Relaxed surfaces of ZnTi9Sc8N18 (C2/m)

Miller indices refer to the conventional cell with roughly a = 13.4 Å, b = 9.2 Å, c = 6.1 Å, beta = 103.3°. A slab's termination, or an adsorbate's site, needn't be the most stable one. Unless it was free, the lattice is the bulk crystal's, which may come from another functional.

A (100) slab (36 N, 16 Sc, 18 Ti and 2 Zn atoms), relaxed in r2SCAN:
72
Lattice="6.1506 0 0 0 9.2014 0 0 0 25.9179" pbc="T T F"
N 0.121 0 7.42
Sc 4.62 1.541 7.55
N 3.086 3.055 7.503
Sc 1.546 4.601 7.509
N 3.086 6.147 7.503
Sc 4.62 7.66 7.55
N 2.995 0 7.569
N 6.14 3.073 7.554
N 6.14 6.128 7.554
Ti 1.533 1.49 7.701
Ti 4.655 4.601 7.676
Ti 1.533 7.711 7.701
N 1.545 1.526 9.646
N 1.545 7.676 9.646
Ti 3.137 0 9.715
Zn 6.128 0 9.66
N 4.608 1.527 9.711
Sc 3.069 3.08 9.721
Ti 6.142 3.067 9.7
N 1.467 4.601 9.694
N 4.667 4.601 9.655
Sc 3.069 6.121 9.721
Ti 6.142 6.135 9.7
N 4.608 7.674 9.711
N 3.136 0 11.839
N 6.147 3.071 11.841
Ti 1.498 4.601 11.847
N 6.147 6.13 11.841
N 6.052 0 11.94
Sc 1.512 1.521 11.857
Ti 4.611 1.509 11.862
N 3.049 3.059 11.92
Sc 4.596 4.601 11.878
N 3.049 6.142 11.92
Sc 1.512 7.68 11.857
Ti 4.611 7.692 11.862
Sc 3.052 0 14.04
N 4.599 1.541 13.998
N 1.596 4.601 13.978
N 4.599 7.66 13.998
Ti 0 0 14.071
N 1.501 1.529 14.077
Ti 3.037 3.091 14.056
Sc 6.136 3.08 14.061
N 4.512 4.601 14.079
Ti 3.037 6.11 14.056
Sc 6.136 6.122 14.061
N 1.501 7.672 14.077
N 0.031 0 16.224
Ti 1.507 1.534 16.218
Sc 4.58 1.521 16.197
N 3.04 3.074 16.207
Ti 4.511 4.601 16.203
N 3.04 6.128 16.207
Ti 1.507 7.668 16.218
Sc 4.58 7.681 16.197
N 2.982 0 16.263
N 6.103 3.075 16.272
Zn 1.52 4.601 16.258
N 6.103 6.127 16.272
Ti 2.993 0 18.242
Ti 6.116 3.111 18.217
Ti 6.116 6.091 18.217
N 4.654 4.601 18.349
Sc 6.102 0 18.409
N 1.508 1.528 18.364
N 4.562 1.546 18.415
Sc 3.029 3.059 18.368
Sc 3.029 6.142 18.368
N 1.508 7.674 18.364
N 4.562 7.655 18.415
N 1.377 4.601 18.497

A (13-2) slab (90 N, 40 Sc, 45 Ti and 5 Zn atoms), relaxed in r2SCAN:
180
Lattice="9.2389 0 0 -0.0207 18.3976 0 0 0 23.7065" pbc="T T F"
N 6.251 0 7.486
N 9.167 0.039 7.513
N 3.015 0.053 7.523
Sc 4.603 1.545 7.502
N 0.049 3.043 7.499
N 6.198 3.047 7.509
N 2.986 3.077 7.528
Sc 4.589 4.647 7.489
Sc 7.697 4.623 7.498
N 0.157 6.095 7.493
N 3.018 6.176 7.53
N 6.099 6.216 7.532
N 0.003 9.131 7.532
N 3.103 9.162 7.512
Sc 1.507 10.69 7.51
Sc 7.638 10.712 7.511
N 3.146 12.266 7.494
N 6.069 12.298 7.535
N 9.142 12.297 7.531
Sc 1.491 13.803 7.516
N 3.096 15.291 7.527
N 6.179 15.288 7.477
N 9.111 15.324 7.544
Sc 4.609 16.828 7.535
Sc 1.481 16.892 7.51
Zn 7.685 7.662 7.554
N 5.985 9.238 7.594
Ti 7.692 1.487 7.679
Ti 1.527 1.582 7.67
Ti 1.534 4.587 7.704
Ti 1.514 7.599 7.689
Ti 4.628 7.739 7.694
Ti 4.591 10.768 7.711
Ti 4.604 13.788 7.716
Ti 7.657 13.835 7.708
Ti 7.663 16.827 7.715
N 1.57 1.557 9.616
N 4.572 1.564 9.627
N 7.644 1.553 9.642
N 4.637 4.581 9.616
N 4.643 7.684 9.636
N 7.687 10.701 9.638
N 1.467 13.825 9.643
N 7.738 13.793 9.626
N 1.53 16.841 9.631
Ti 3.061 0.014 9.697
Ti 3.097 3.076 9.726
Ti 6.115 3.12 9.701
Sc 9.188 3.096 9.716
N 1.544 4.582 9.668
N 7.609 4.609 9.654
Ti 6.157 6.137 9.719
Sc 9.158 6.156 9.712
N 1.478 7.679 9.656
N 7.625 7.695 9.712
Sc 3.017 9.222 9.731
Ti 6.175 9.181 9.731
Ti 9.169 9.198 9.699
N 1.441 10.719 9.669
N 4.595 10.729 9.676
Ti 9.219 12.212 9.727
Sc 2.989 12.271 9.718
Sc 6.129 12.267 9.744
N 4.543 13.826 9.664
Ti -0.013 15.333 9.732
Ti 3.04 15.363 9.714
Zn 6.093 15.353 9.685
N 7.685 16.836 9.658
N 4.498 16.864 9.671
Sc 6.08 18.387 9.711
Sc 9.217 18.395 9.72
Sc 3.084 6.107 9.75
Sc 1.51 1.535 11.822
Ti 7.68 1.522 11.846
Sc 4.584 1.568 11.836
N 6.195 3.075 11.776
N 0.009 9.216 11.806
N 9.212 12.254 11.847
Sc 7.642 13.816 11.843
N 3.082 15.344 11.791
N 6.073 15.365 11.834
Sc 1.494 16.878 11.843
Ti 4.574 16.853 11.826
Ti 7.66 16.86 11.837
N 3.066 18.385 11.844
N 6.14 18.388 11.84
N 9.155 -0.001 11.901
N 3.029 3.113 11.855
N 9.171 3.102 11.855
Ti 1.535 4.598 11.856
Zn 4.582 4.607 11.853
Ti 7.629 4.617 11.851
N -0.007 6.112 11.851
N 2.969 6.14 11.93
N 6.135 6.102 11.851
Sc 4.58 7.646 11.871
Ti 1.484 7.692 11.86
Sc 7.654 7.679 11.884
N 3.003 9.224 11.867
N 6.078 9.227 11.863
Sc 7.65 10.734 11.863
Ti 1.484 10.752 11.87
Ti 4.569 10.759 11.88
N 3.071 12.247 11.873
N 6.061 12.268 11.915
Sc 1.502 13.796 11.864
Ti 4.572 13.806 11.853
N 9.17 15.358 11.859
Ti 2.989 0.033 13.976
Ti 9.234 0.017 14.008
N 1.539 1.519 13.995
Sc 0.006 3.058 13.994
Ti 3.007 3.077 13.987
Sc 6.08 3.107 13.956
N 7.62 4.632 14.038
Ti 3.049 6.094 14.005
Ti 6.067 6.138 13.98
Sc 9.215 6.119 13.99
Sc 3.064 9.225 13.995
Ti 6.103 9.2 14.01
Sc 9.166 9.217 13.986
N 4.646 10.748 14.035
N 1.459 10.775 14.048
Ti 6.103 12.249 13.993
Zn 3.051 12.259 14.021
Ti 9.156 12.279 13.974
N 4.601 13.786 14.042
Sc 3.015 15.345 13.962
Sc 6.155 15.341 13.989
Ti 9.163 15.4 13.98
N 4.548 16.883 14.03
N 7.703 16.893 14.037
Sc 6.127 18.389 13.975
N 4.521 1.531 14.07
N 7.686 1.535 14.051
N 1.555 4.605 14.052
N 4.527 4.633 14.09
N 4.592 7.65 14.079
N 1.52 7.661 14.065
N 7.594 7.658 14.091
N 7.613 10.771 14.075
N 1.405 13.819 14.081
N 7.676 13.787 14.063
N 1.457 16.91 14.068
Ti 4.536 1.476 16.012
Ti 7.65 1.616 16.017
Ti 7.63 4.627 16.003
Ti 7.637 7.633 16.036
Ti 1.472 7.727 16.027
Ti 1.48 10.785 15.992
Ti 1.487 13.777 15.998
Ti 4.539 13.824 15.99
Ti 4.553 16.844 15.996
N 3.159 18.373 16.113
N 6.061 0.052 16.195
N 9.161 0.083 16.174
Zn 1.479 1.552 16.152
N 3.065 2.998 16.174
N 6.146 3.039 16.176
N 9.007 3.12 16.213
Sc 1.467 4.591 16.209
Sc 4.575 4.567 16.217
N 6.178 6.137 16.179
N 2.966 6.168 16.198
N 9.115 6.172 16.207
Sc 4.561 7.669 16.205
N -0.003 9.175 16.194
N 2.913 9.214 16.221
N 6.149 9.161 16.183
Sc 7.663 10.72 16.196
Sc 4.534 10.784 16.171
N 0.032 12.288 16.163
N 2.964 12.324 16.23
N 6.048 12.321 16.18
Sc 7.653 13.809 16.19
N 0.001 15.315 16.176
N 3.074 15.314 16.172
N 5.997 15.346 16.212
Sc 1.505 16.9 16.195
Sc 7.636 16.922 16.197
